Relaxed crystal structures

Ba8MgSc3Nb4O24 (Pm-3m), relaxed in r2SCAN:
{"group": "Pm-3m", "cell": {"a": 8.232}, "sites": [["Ba", "8g", 0.2474, 0.2474, 0.2474], ["Mg", "1a", 0, 0, 0], ["Sc", "3c", 0, 0.5, 0.5], ["Nb", "1b", 0.5, 0.5, 0.5], ["Nb", "3d", 0.5, 0, 0], ["O", "6e", 0.2592, 0, 0], ["O", "6f", 0.257, 0.5, 0.5], ["O", "12h", 0.2436, 0.5, 0]]}

KBa7Sc4Nb4O24 (P-43m), relaxed in r2SCAN:
{"group": "P-43m", "cell": {"a": 8.232}, "sites": [["K", "1a", 0, 0, 0], ["Ba", "1b", 0.5, 0.5, 0.5], ["Ba", "3c", 0, 0.5, 0.5], ["Ba", "3d", 0.5, 0, 0], ["Sc", "4e", 0.2496, 0.2496, 0.2496], ["Nb", "4e", 0.7523, 0.7523, 0.7523], ["O", "12i", 0.2531, 0.2531, 0.9924], ["O", "12i", 0.2504, 0.2504, 0.5067]]}

KBa7Sc4Nb4O24 (P-43m), relaxed in PBEsol:
{"group": "P-43m", "cell": {"a": 8.183}, "sites": [["K", "1a", 0, 0, 0], ["Ba", "1b", 0.5, 0.5, 0.5], ["Ba", "3c", 0, 0.5, 0.5], ["Ba", "3d", 0.5, 0, 0], ["Sc", "4e", 0.2495, 0.2495, 0.2495], ["Nb", "4e", 0.752, 0.752, 0.752], ["O", "12i", 0.2536, 0.2536, 0.9929], ["O", "12i", 0.2506, 0.2506, 0.5062]]}

KBa7In4Nb4O24 (P-43m), relaxed in r2SCAN:
{"group": "P-43m", "cell": {"a": 8.303}, "sites": [["K", "1a", 0, 0, 0], ["Ba", "1b", 0.5, 0.5, 0.5], ["Ba", "3c", 0, 0.5, 0.5], ["Ba", "3d", 0.5, 0, 0], ["In", "4e", 0.2487, 0.2487, 0.2487], ["Nb", "4e", 0.7516, 0.7516, 0.7516], ["O", "12i", 0.2535, 0.2535, 0.9891], ["O", "12i", 0.2505, 0.2505, 0.5098]]}

RbBa7Sc4Nb4O24 (P-43m), relaxed in r2SCAN:
{"group": "P-43m", "cell": {"a": 8.242}, "sites": [["Rb", "1a", 0, 0, 0], ["Ba", "1b", 0.5, 0.5, 0.5], ["Ba", "3c", 0, 0.5, 0.5], ["Ba", "3d", 0.5, 0, 0], ["Sc", "4e", 0.2499, 0.2499, 0.2499], ["Nb", "4e", 0.7516, 0.7516, 0.7516], ["O", "12i", 0.2545, 0.2545, 0.9918], ["O", "12i", 0.2509, 0.2509, 0.5065]]}

K8HfNb7O24 (R3m), relaxed in r2SCAN:
{"group": "R3m", "cell": {"a": 11.404, "c": 14.001}, "sites": [["Hf", "3a", 0, 0, 0.994], ["Nb", "3a", 0, 0, 0.506], ["Nb", "9b", 0.8375, 0.1625, 0.169], ["Nb", "9b", 0.1663, 0.8337, 0.3391], ["K", "3a", 0, 0, 0.2483], ["K", "3a", 0, 0, 0.7476], ["K", "9b", 0.8334, 0.1666, 0.4149], ["K", "9b", 0.1663, 0.8337, 0.5818], ["O", "9b", 0.9135, 0.0865, 0.0776], ["O", "9b", 0.0855, 0.9145, 0.9056], ["O", "9b", 0.0839, 0.9161, 0.4079], ["O", "9b", 0.9174, 0.0826, 0.5743], ["O", "18c", 0.2501, 0.0002, 0.2423], ["O", "18c", 0.0846, 0.6689, 0.4082]]}

CsBa7Sc4Nb4O24 (P-43m), relaxed in r2SCAN:
{"group": "P-43m", "cell": {"a": 8.261}, "sites": [["Cs", "1a", 0, 0, 0], ["Ba", "1b", 0.5, 0.5, 0.5], ["Ba", "3c", 0, 0.5, 0.5], ["Ba", "3d", 0.5, 0, 0], ["Sc", "4e", 0.2504, 0.2504, 0.2504], ["Nb", "4e", 0.7502, 0.7502, 0.7502], ["O", "12i", 0.2571, 0.2571, 0.9908], ["O", "12i", 0.2519, 0.2519, 0.5059]]}

RbBa7Sc4Nb4O24 (P-4m2), relaxed in r2SCAN:
{"group": "P-4m2", "cell": {"a": 5.826, "c": 16.495}, "sites": [["Rb", "1a", 0, 0, 0], ["Ba", "1b", 0.5, 0.5, 0], ["Ba", "1c", 0.5, 0.5, 0.5], ["Ba", "1d", 0, 0, 0.5], ["Ba", "2e", 0, 0, 0.2482], ["Ba", "2f", 0.5, 0.5, 0.2497], ["Sc", "2g", 0, 0.5, 0.1239], ["Sc", "2g", 0, 0.5, 0.6258], ["Nb", "2g", 0, 0.5, 0.3749], ["Nb", "2g", 0, 0.5, 0.8768], ["O", "2g", 0, 0.5, 0.9954], ["O", "2g", 0, 0.5, 0.2542], ["O", "2g", 0, 0.5, 0.4965], ["O", "2g", 0, 0.5, 0.7523], ["O", "8l", 0.2608, 0.2462, 0.1282], ["O", "8l", 0.2425, 0.2572, 0.3757]]}

RbBa7Sc4Nb4O24 (Cm), relaxed in r2SCAN:
{"group": "Cm", "cell": {"a": 11.711, "b": 11.629, "c": 16.497, "beta": 89.98}, "sites": [["Rb", "2a", 0.0006, 0, -0.0014], ["Rb", "2a", -0.0044, 0, 0.5034], ["Ba", "2a", -0.007, 0, 0.2433], ["Ba", "2a", 0.0008, 0, 0.7514], ["Ba", "2a", 0.4997, 0, -0.0025], ["Ba", "2a", 0.5097, 0, 0.2401], ["Ba", "2a", 0.5075, 0, 0.5097], ["Ba", "2a", 0.4998, 0, 0.7515], ["Ba", "4b", 0.25, 0.2496, -0.0021], ["Ba", "4b", 0.2503, 0.2549, 0.2443], ["Ba", "4b", 0.2512, 0.256, 0.5065], ["Ba", "4b", 0.2501, 0.2495, 0.7512], ["Sc", "2a", 0.2495, 0, 0.1242], ["Sc", "2a", 0.7517, 0, 0.1212], ["Sc", "2a", 0.2502, 0, 0.6259], ["Sc", "2a", 0.7519, 0, 0.6278], ["Sc", "4b", 0.5081, 0.249, 0.3752], ["Sc", "4b", 0.5001, 0.2501, 0.8747], ["Nb", "4b", 0.5001, 0.2509, 0.1226], ["Nb", "4b", 0.5003, 0.2516, 0.6256], ["Nb", "2a", 0.2281, 0, 0.3764], ["Nb", "2a", 0.7534, 0, 0.3758], ["Nb", "2a", 0.2484, 0, 0.8756], ["Nb", "2a", 0.7518, 0, 0.8753], ["O", "2a", 0.2421, 0, 0.2574], ["O", "2a", 0.2495, 0, 0.493], ["O", "2a", 0.2493, 0, 0.7529], ["O", "2a", 0.2538, 0, 0.9966], ["O", "2a", 0.7533, 0, 0.2528], ["O", "2a", 0.7496, 0, 0.4961], ["O", "2a", 0.7495, 0, 0.7533], ["O", "2a", 0.7464, 0, 0.9956], ["O", "4b", 0.4996, 0.2451, 0.0046], ["O", "4b", 0.4981, 0.2445, 0.2491], ["O", "4b", 0.4962, 0.2406, 0.502], ["O", "4b", 0.5006, 0.2488, 0.746], ["O", "4b", 0.1218, 0.1314, 0.1292], ["O", "4b", 0.3784, 0.1275, 0.1266], ["O", "4b", 0.6234, 0.1287, 0.1249], ["O", "4b", 0.8781, 0.1309, 0.1275], ["O", "4b", 0.1226, 0.1318, 0.6249], ["O", "4b", 0.3787, 0.1274, 0.6253], ["O", "4b", 0.6231, 0.1284, 0.6251], ["O", "4b", 0.8778, 0.1313, 0.6272], ["O", "4b", 0.1365, 0.1329, 0.3751], ["O", "4b", 0.3956, 0.0648, 0.3736], ["O", "4b", 0.6336, 0.1212, 0.3746], ["O", "4b", 0.8712, 0.1299, 0.373], ["O", "4b", 0.1315, 0.1235, 0.8729], ["O", "4b", 0.3721, 0.1212, 0.8745], ["O", "4b", 0.6279, 0.1215, 0.8747], ["O", "4b", 0.8687, 0.1235, 0.8724]]}
